Relaxed point defects in YAu2Cu3 (R3m)

Each is one defect in a periodic cell, named by the atoms that it adds and removes. Nearby atoms may have rearranged, and its site needn't be the most stable one. Unless it was free, the lattice is the bulk crystal's, which may come from another functional.

One Cu vacancy (Au16Cu23Y8), relaxed in r2SCAN:
47
Lattice="5.0973 8.8288 0 5.0973 -8.8288 0 0 5.8859 -8.4818" pbc="T T T"
Cu 6.388 3.671 -8.453
Cu 8.906 3.687 -8.457
Cu 2.569 5.871 -8.459
Cu 7.66 5.876 -8.453
Cu 3.847 8.083 -8.459
Cu 3.818 -0.725 -8.423
Cu 5.086 1.47 -8.423
Cu 1.273 3.698 -8.443
Cu 3.816 3.683 -8.448
Cu 6.365 8.097 -8.448
Cu 5.08 10.292 -8.443
Au 5.097 -2.942 -7.013
Au 2.54 1.476 -7.007
Au 7.645 1.471 -7.013
Au 5.097 5.886 -7.024
Au 5.153 -0.032 -6.384
Au 2.543 4.424 -6.337
Au 7.629 4.424 -6.333
Au 5.086 8.829 -6.337
Y 5.085 2.932 -5.831
Y 2.55 7.356 -5.848
Y 7.649 7.374 -5.831
Y 5.098 11.772 -5.841
Cu 3.822 -3.669 -4.202
Cu 6.376 -3.67 -4.198
Cu 5.102 -1.483 -4.216
Cu 1.288 0.747 -4.2
Cu 3.823 0.736 -4.214
Cu 6.384 0.737 -4.216
Cu 8.915 0.728 -4.198
Cu 2.546 2.926 -4.2
Cu 7.637 2.94 -4.202
Cu 3.828 5.15 -4.199
Cu 6.36 5.157 -4.206
Cu 5.1 7.353 -4.199
Au 5.106 -5.891 -2.836
Au 2.55 -1.467 -2.8
Au 7.649 -1.473 -2.787
Au 5.094 2.94 -2.8
Au 5.094 -2.964 -2.093
Au 2.535 1.48 -2.056
Au 7.662 1.485 -2.093
Au 5.095 5.887 -2.09
Y 5.105 -0.004 -1.596
Y 2.541 4.389 -1.572
Y 7.639 4.418 -1.573
Y 5.116 8.848 -1.572
